Relaxed crystal structures

AlTa7N8 (Fm-3m), relaxed in r2SCAN:
{"group": "Fm-3m", "cell": {"a": 8.722}, "sites": [["Al", "4a", 0, 0, 0], ["Ta", "4b", 0.5, 0.5, 0.5], ["Ta", "24d", 0, 0.25, 0.25], ["N", "8c", 0.25, 0.25, 0.25], ["N", "24e", 0.2285, 0, 0]]}

AlTi7N8 (Fm-3m), relaxed in r2SCAN:
{"group": "Fm-3m", "cell": {"a": 8.427}, "sites": [["Al", "4a", 0, 0, 0], ["Ti", "4b", 0.5, 0.5, 0.5], ["Ti", "24d", 0, 0.25, 0.25], ["N", "8c", 0.25, 0.25, 0.25], ["N", "24e", 0.2422, 0, 0]]}

AlTi7N8 (P4/mmm), relaxed in r2SCAN:
{"group": "P4/mmm", "cell": {"a": 2.975, "c": 16.911}, "sites": [["Al", "1a", 0, 0, 0], ["N", "1c", 0.5, 0.5, 0], ["Ti", "2h", 0.5, 0.5, 0.1267], ["N", "2g", 0, 0, 0.1194], ["Ti", "2g", 0, 0, 0.2486], ["N", "2h", 0.5, 0.5, 0.2496], ["Ti", "2h", 0.5, 0.5, 0.3742], ["N", "2g", 0, 0, 0.3744], ["Ti", "1b", 0, 0, 0.5], ["N", "1d", 0.5, 0.5, 0.5]]}

AlHf7N8 (P3m1), relaxed in r2SCAN:
{"group": "P3m1", "cell": {"a": 3.187, "c": 21.031}, "sites": [["N", "1b", "1/3", "2/3", 0], ["Hf", "1c", "2/3", "1/3", 0.0536], ["N", "1a", 0, 0, 0.116], ["Hf", "1b", "1/3", "2/3", 0.1794], ["N", "1c", "2/3", "1/3", 0.2421], ["Hf", "1a", 0, 0, 0.304], ["N", "1b", "1/3", "2/3", 0.3663], ["Hf", "1c", "2/3", "1/3", 0.429], ["N", "1a", 0, 0, 0.4911], ["Hf", "1b", "1/3", "2/3", 0.5528], ["N", "1c", "2/3", "1/3", 0.6159], ["Hf", "1a", 0, 0, 0.6795], ["N", "1b", "1/3", "2/3", 0.7393], ["Hf", "1c", "2/3", "1/3", 0.8003], ["N", "1a", 0, 0, 0.8788], ["Al", "1b", "1/3", "2/3", 0.9145]]}

AlZr6N8 (P3m1), relaxed in r2SCAN:
{"group": "P3m1", "cell": {"a": 3.304, "c": 19.209}, "sites": [["Al", "1a", 0, 0, 0.007], ["N", "1b", "1/3", "2/3", 0.0149], ["N", "1a", 0, 0, 0.1145], ["Zr", "1b", "1/3", "2/3", 0.1421], ["N", "1c", "2/3", "1/3", 0.2351], ["Zr", "1a", 0, 0, 0.2923], ["N", "1b", "1/3", "2/3", 0.3622], ["Zr", "1c", "2/3", "1/3", 0.4322], ["N", "1a", 0, 0, 0.499], ["Zr", "1b", "1/3", "2/3", 0.5672], ["N", "1c", "2/3", "1/3", 0.6364], ["Zr", "1a", 0, 0, 0.7028], ["N", "1b", "1/3", "2/3", 0.7688], ["Zr", "1c", "2/3", "1/3", 0.8497], ["N", "1a", 0, 0, 0.8923]]}

AlZr8N7 (P63/mmc), relaxed in r2SCAN:
{"group": "P6_3/mmc", "cell": {"a": 3.243, "c": 46.164}, "sites": [["N", "2a", 0, 0, 0], ["Zr", "4f", "1/3", "2/3", 0.0291], ["N", "4f", "2/3", "1/3", 0.0573], ["Zr", "4e", 0, 0, 0.0852], ["N", "4f", "1/3", "2/3", 0.1149], ["Zr", "4f", "2/3", "1/3", 0.1439], ["N", "4e", 0, 0, 0.1717], ["Zr", "4f", "1/3", "2/3", 0.1998], ["Al", "2d", "2/3", "1/3", 0.25]]}

CaAlZr6N8 (P3m1), relaxed in r2SCAN:
{"group": "P3m1", "cell": {"a": 3.244, "c": 21.441}, "sites": [["N", "1b", "1/3", "2/3", 0], ["Zr", "1c", "2/3", "1/3", 0.0509], ["N", "1a", 0, 0, 0.1136], ["Zr", "1b", "1/3", "2/3", 0.1769], ["N", "1c", "2/3", "1/3", 0.2383], ["Zr", "1a", 0, 0, 0.3], ["N", "1b", "1/3", "2/3", 0.3612], ["Zr", "1c", "2/3", "1/3", 0.4227], ["N", "1a", 0, 0, 0.4849], ["Zr", "1b", "1/3", "2/3", 0.5465], ["N", "1c", "2/3", "1/3", 0.6085], ["Zr", "1a", 0, 0, 0.6702], ["N", "1b", "1/3", "2/3", 0.7283], ["Ca", "1c", "2/3", "1/3", 0.7986], ["N", "1a", 0, 0, 0.8808], ["Al", "1b", "1/3", "2/3", 0.9142]]}

CaAlZr6N8 (P3m1), relaxed in PBEsol:
{"group": "P3m1", "cell": {"a": 3.223, "c": 21.311}, "sites": [["N", "1b", "1/3", "2/3", 0], ["Zr", "1c", "2/3", "1/3", 0.0512], ["N", "1a", 0, 0, 0.1138], ["Zr", "1b", "1/3", "2/3", 0.1767], ["N", "1c", "2/3", "1/3", 0.2383], ["Zr", "1a", 0, 0, 0.2996], ["N", "1b", "1/3", "2/3", 0.3609], ["Zr", "1c", "2/3", "1/3", 0.4224], ["N", "1a", 0, 0, 0.4842], ["Zr", "1b", "1/3", "2/3", 0.546], ["N", "1c", "2/3", "1/3", 0.6077], ["Zr", "1a", 0, 0, 0.6693], ["N", "1b", "1/3", "2/3", 0.7275], ["Ca", "1c", "2/3", "1/3", 0.7978], ["N", "1a", 0, 0, 0.8794], ["Al", "1b", "1/3", "2/3", 0.9135]]}

NaAlZr6N8 (P3m1), relaxed in PBEsol:
{"group": "P3m1", "cell": {"a": 3.222, "c": 21.437}, "sites": [["N", "1b", "1/3", "2/3", 0], ["Zr", "1c", "2/3", "1/3", 0.0464], ["N", "1a", 0, 0, 0.1119], ["Zr", "1b", "1/3", "2/3", 0.1749], ["N", "1c", "2/3", "1/3", 0.2346], ["Zr", "1a", 0, 0, 0.2948], ["N", "1b", "1/3", "2/3", 0.3568], ["Zr", "1c", "2/3", "1/3", 0.4192], ["N", "1a", 0, 0, 0.4797], ["Zr", "1b", "1/3", "2/3", 0.5391], ["N", "1c", "2/3", "1/3", 0.6014], ["Zr", "1a", 0, 0, 0.6689], ["N", "1b", "1/3", "2/3", 0.7145], ["Na", "1c", "2/3", "1/3", 0.7995], ["N", "1a", 0, 0, 0.883], ["Al", "1b", "1/3", "2/3", 0.9086]]}

CaAlZr6N8 (R3m), relaxed in r2SCAN:
{"group": "R3m", "cell": {"a": 3.245, "c": 128.274}, "sites": [["N", "3a", 0, 0, 0], ["Zr", "3a", 0, 0, 0.6749], ["N", "3a", 0, 0, 0.3522], ["Zr", "3a", 0, 0, 0.0295], ["N", "3a", 0, 0, 0.7063], ["Zr", "3a", 0, 0, 0.3833], ["N", "3a", 0, 0, 0.0603], ["Zr", "3a", 0, 0, 0.7372], ["N", "3a", 0, 0, 0.4142], ["Zr", "3a", 0, 0, 0.0911], ["N", "3a", 0, 0, 0.7683], ["Zr", "3a", 0, 0, 0.4454], ["N", "3a", 0, 0, 0.1214], ["Ca", "3a", 0, 0, 0.8005], ["N", "3a", 0, 0, 0.4796], ["Zr", "3a", 0, 0, 0.1556], ["N", "3a", 0, 0, 0.8327], ["Zr", "3a", 0, 0, 0.5098], ["N", "3a", 0, 0, 0.1868], ["Zr", "3a", 0, 0, 0.8638], ["N", "3a", 0, 0, 0.5407], ["Zr", "3a", 0, 0, 0.2177], ["N", "3a", 0, 0, 0.8947], ["Zr", "3a", 0, 0, 0.5717], ["N", "3a", 0, 0, 0.2487], ["Zr", "3a", 0, 0, 0.9257], ["N", "3a", 0, 0, 0.6022], ["Ca", "3a", 0, 0, 0.2803], ["N", "3a", 0, 0, 0.9612], ["Al", "3a", 0, 0, 0.6331], ["N", "3a", 0, 0, 0.6477], ["Al", "3a", 0, 0, 0.9855]]}

Ca2Al3Zr14N19 (P3m1), relaxed in r2SCAN:
{"group": "P3m1", "cell": {"a": 3.237, "c": 50.603}, "sites": [["N", "1b", "1/3", "2/3", 0], ["Zr", "1c", "2/3", "1/3", 0.0211], ["N", "1a", 0, 0, 0.0481], ["Zr", "1b", "1/3", "2/3", 0.075], ["N", "1c", "2/3", "1/3", 0.101], ["Zr", "1a", 0, 0, 0.127], ["N", "1b", "1/3", "2/3", 0.1532], ["Zr", "1c", "2/3", "1/3", 0.1795], ["N", "1a", 0, 0, 0.2057], ["Zr", "1b", "1/3", "2/3", 0.2318], ["N", "1c", "2/3", "1/3", 0.258], ["Zr", "1a", 0, 0, 0.2841], ["N", "1b", "1/3", "2/3", 0.3107], ["Zr", "1c", "2/3", "1/3", 0.3371], ["N", "1a", 0, 0, 0.3609], ["Ca", "1b", "1/3", "2/3", 0.3923], ["N", "1c", "2/3", "1/3", 0.4241], ["Zr", "1a", 0, 0, 0.4477], ["N", "1b", "1/3", "2/3", 0.4742], ["Zr", "1c", "2/3", "1/3", 0.5008], ["N", "1a", 0, 0, 0.5269], ["Zr", "1b", "1/3", "2/3", 0.553], ["N", "1c", "2/3", "1/3", 0.5792], ["Zr", "1a", 0, 0, 0.6054], ["N", "1b", "1/3", "2/3", 0.6315], ["Zr", "1c", "2/3", "1/3", 0.6577], ["N", "1a", 0, 0, 0.6839], ["Zr", "1b", "1/3", "2/3", 0.7101], ["N", "1c", "2/3", "1/3", 0.7364], ["Zr", "1a", 0, 0, 0.7626], ["N", "1b", "1/3", "2/3", 0.7875], ["Ca", "1c", "2/3", "1/3", 0.8166], ["N", "1a", 0, 0, 0.8528], ["Al", "1b", "1/3", "2/3", 0.866], ["N", "1b", "1/3", "2/3", 0.903], ["Al", "1a", 0, 0, 0.9145], ["N", "1a", 0, 0, 0.9515], ["Al", "1b", "1/3", "2/3", 0.963]]}

Ca2Al3Hf18N23 (R3m), relaxed in r2SCAN:
{"group": "R3m", "cell": {"a": 3.201, "c": 181.767}, "sites": [["N", "3a", 0, 0, 0], ["Hf", "3a", 0, 0, 0.3392], ["N", "3a", 0, 0, 0.6799], ["Hf", "3a", 0, 0, 0.0206], ["N", "3a", 0, 0, 0.3611], ["Hf", "3a", 0, 0, 0.7016], ["N", "3a", 0, 0, 0.0421], ["Hf", "3a", 0, 0, 0.3826], ["N", "3a", 0, 0, 0.7232], ["Hf", "3a", 0, 0, 0.0637], ["N", "3a", 0, 0, 0.4042], ["Hf", "3a", 0, 0, 0.7447], ["N", "3a", 0, 0, 0.0852], ["Hf", "3a", 0, 0, 0.4258], ["N", "3a", 0, 0, 0.7663], ["Hf", "3a", 0, 0, 0.1067], ["N", "3a", 0, 0, 0.4474], ["Hf", "3a", 0, 0, 0.788], ["N", "3a", 0, 0, 0.1278], ["Ca", "3a", 0, 0, 0.47], ["N", "3a", 0, 0, 0.8122], ["Hf", "3a", 0, 0, 0.152], ["N", "3a", 0, 0, 0.4926], ["Hf", "3a", 0, 0, 0.8332], ["N", "3a", 0, 0, 0.1737], ["Hf", "3a", 0, 0, 0.5142], ["N", "3a", 0, 0, 0.8547], ["Hf", "3a", 0, 0, 0.1952], ["N", "3a", 0, 0, 0.5358], ["Hf", "3a", 0, 0, 0.8763], ["N", "3a", 0, 0, 0.2168], ["Hf", "3a", 0, 0, 0.5573], ["N", "3a", 0, 0, 0.8978], ["Hf", "3a", 0, 0, 0.2384], ["N", "3a", 0, 0, 0.5789], ["Hf", "3a", 0, 0, 0.9194], ["N", "3a", 0, 0, 0.2599], ["Hf", "3a", 0, 0, 0.6005], ["N", "3a", 0, 0, 0.9406], ["Ca", "3a", 0, 0, 0.2821], ["N", "3a", 0, 0, 0.6255], ["Al", "3a", 0, 0, 0.9626], ["N", "3a", 0, 0, 0.9729], ["Al", "3a", 0, 0, 0.6428], ["N", "3a", 0, 0, 0.6531], ["Al", "3a", 0, 0, 0.9897]]}

MgAlZr6N8 (P3m1), relaxed in PBEsol:
{"group": "P3m1", "cell": {"a": 3.196, "c": 20.962}, "sites": [["N", "1b", "1/3", "2/3", 0], ["Zr", "1c", "2/3", "1/3", 0.053], ["N", "1a", 0, 0, 0.1168], ["Zr", "1b", "1/3", "2/3", 0.181], ["N", "1c", "2/3", "1/3", 0.2441], ["Zr", "1a", 0, 0, 0.3073], ["N", "1b", "1/3", "2/3", 0.37], ["Zr", "1c", "2/3", "1/3", 0.4327], ["N", "1a", 0, 0, 0.496], ["Zr", "1b", "1/3", "2/3", 0.5597], ["N", "1c", "2/3", "1/3", 0.6233], ["Zr", "1a", 0, 0, 0.6852], ["N", "1b", "1/3", "2/3", 0.746], ["Mg", "1c", "2/3", "1/3", 0.8048], ["N", "1a", 0, 0, 0.8773], ["Al", "1b", "1/3", "2/3", 0.9124]]}

Ca2Al3Zr16N21 (R3m), relaxed in r2SCAN:
{"group": "R3m", "cell": {"a": 3.237, "c": 167.793}, "sites": [["N", "3a", 0, 0, 0], ["Zr", "3a", 0, 0, 0.673], ["N", "3a", 0, 0, 0.3478], ["Zr", "3a", 0, 0, 0.0226], ["N", "3a", 0, 0, 0.6971], ["Zr", "3a", 0, 0, 0.3716], ["N", "3a", 0, 0, 0.0462], ["Zr", "3a", 0, 0, 0.7208], ["N", "3a", 0, 0, 0.3954], ["Zr", "3a", 0, 0, 0.0699], ["N", "3a", 0, 0, 0.7445], ["Zr", "3a", 0, 0, 0.4191], ["N", "3a", 0, 0, 0.0936], ["Zr", "3a", 0, 0, 0.7682], ["N", "3a", 0, 0, 0.4429], ["Zr", "3a", 0, 0, 0.1175], ["N", "3a", 0, 0, 0.7913], ["Ca", "3a", 0, 0, 0.4675], ["N", "3a", 0, 0, 0.1437], ["Zr", "3a", 0, 0, 0.8175], ["N", "3a", 0, 0, 0.4922], ["Zr", "3a", 0, 0, 0.1669], ["N", "3a", 0, 0, 0.8414], ["Zr", "3a", 0, 0, 0.516], ["N", "3a", 0, 0, 0.1906], ["Zr", "3a", 0, 0, 0.8651], ["N", "3a", 0, 0, 0.5397], ["Zr", "3a", 0, 0, 0.2143], ["N", "3a", 0, 0, 0.8888], ["Zr", "3a", 0, 0, 0.5634], ["N", "3a", 0, 0, 0.238], ["Zr", "3a", 0, 0, 0.9126], ["N", "3a", 0, 0, 0.5872], ["Zr", "3a", 0, 0, 0.2617], ["N", "3a", 0, 0, 0.9359], ["Ca", "3a", 0, 0, 0.6113], ["N", "3a", 0, 0, 0.289], ["Al", "3a", 0, 0, 0.9596], ["N", "3a", 0, 0, 0.9707], ["Al", "3a", 0, 0, 0.3075], ["N", "3a", 0, 0, 0.3187], ["Al", "3a", 0, 0, 0.9888]]}

Ca2Al3Zr14N19 (R3m), relaxed in r2SCAN:
{"group": "R3m", "cell": {"a": 3.22, "c": 153.453}, "sites": [["N", "3a", 0, 0, 0], ["Zr", "3a", 0, 0, 0.6737], ["N", "3a", 0, 0, 0.3491], ["Zr", "3a", 0, 0, 0.0249], ["N", "3a", 0, 0, 0.3675], ["Zr", "3a", 0, 0, 0.709], ["N", "3a", 0, 0, 0.0507], ["Zr", "3a", 0, 0, 0.3933], ["N", "3a", 0, 0, 0.0693], ["Zr", "3a", 0, 0, 0.7442], ["N", "3a", 0, 0, 0.4191], ["Zr", "3a", 0, 0, 0.0951], ["N", "3a", 0, 0, 0.4376], ["Zr", "3a", 0, 0, 0.7794], ["N", "3a", 0, 0, 0.1206], ["Ca", "3a", 0, 0, 0.4644], ["N", "3a", 0, 0, 0.8081], ["Zr", "3a", 0, 0, 0.1494], ["N", "3a", 0, 0, 0.4912], ["Zr", "3a", 0, 0, 0.8337], ["N", "3a", 0, 0, 0.5096], ["Zr", "3a", 0, 0, 0.1846], ["N", "3a", 0, 0, 0.8596], ["Zr", "3a", 0, 0, 0.5355], ["N", "3a", 0, 0, 0.8781], ["Zr", "3a", 0, 0, 0.2197], ["N", "3a", 0, 0, 0.5614], ["Zr", "3a", 0, 0, 0.9041], ["N", "3a", 0, 0, 0.5799], ["Zr", "3a", 0, 0, 0.2548], ["N", "3a", 0, 0, 0.9298], ["Ca", "3a", 0, 0, 0.6061], ["N", "3a", 0, 0, 0.2846], ["Al", "3a", 0, 0, 0.9557], ["N", "3a", 0, 0, 0.9679], ["Al", "3a", 0, 0, 0.3051], ["N", "3a", 0, 0, 0.3173], ["Al", "3a", 0, 0, 0.9878]]}

Ca2Al3Zr14N19 (P3m1), relaxed in r2SCAN:
{"group": "P3m1", "cell": {"a": 3.22, "c": 51.167}, "sites": [["N", "1b", "1/3", "2/3", 0], ["Zr", "1c", "2/3", "1/3", 0.0211], ["N", "1a", 0, 0, 0.0473], ["Zr", "1b", "1/3", "2/3", 0.0748], ["N", "1a", 0, 0, 0.1026], ["Zr", "1c", "2/3", "1/3", 0.1269], ["N", "1b", "1/3", "2/3", 0.1522], ["Zr", "1a", 0, 0, 0.18], ["N", "1b", "1/3", "2/3", 0.2077], ["Zr", "1c", "2/3", "1/3", 0.2325], ["N", "1a", 0, 0, 0.2575], ["Zr", "1b", "1/3", "2/3", 0.2853], ["N", "1a", 0, 0, 0.3131], ["Zr", "1c", "2/3", "1/3", 0.338], ["N", "1b", "1/3", "2/3", 0.3629], ["Zr", "1a", 0, 0, 0.3906], ["N", "1b", "1/3", "2/3", 0.4184], ["Zr", "1c", "2/3", "1/3", 0.4434], ["N", "1a", 0, 0, 0.4682], ["Zr", "1b", "1/3", "2/3", 0.496], ["N", "1a", 0, 0, 0.5238], ["Zr", "1c", "2/3", "1/3", 0.5489], ["N", "1b", "1/3", "2/3", 0.5735], ["Zr", "1a", 0, 0, 0.6014], ["N", "1b", "1/3", "2/3", 0.629], ["Zr", "1c", "2/3", "1/3", 0.6543], ["N", "1a", 0, 0, 0.6779], ["Ca", "1b", "1/3", "2/3", 0.7093], ["N", "1c", "2/3", "1/3", 0.7406], ["Zr", "1a", 0, 0, 0.7642], ["N", "1b", "1/3", "2/3", 0.7894], ["Ca", "1c", "2/3", "1/3", 0.8182], ["N", "1a", 0, 0, 0.854], ["Al", "1b", "1/3", "2/3", 0.8672], ["N", "1b", "1/3", "2/3", 0.9038], ["Al", "1a", 0, 0, 0.9153], ["N", "1a", 0, 0, 0.9519], ["Al", "1b", "1/3", "2/3", 0.9635]]}
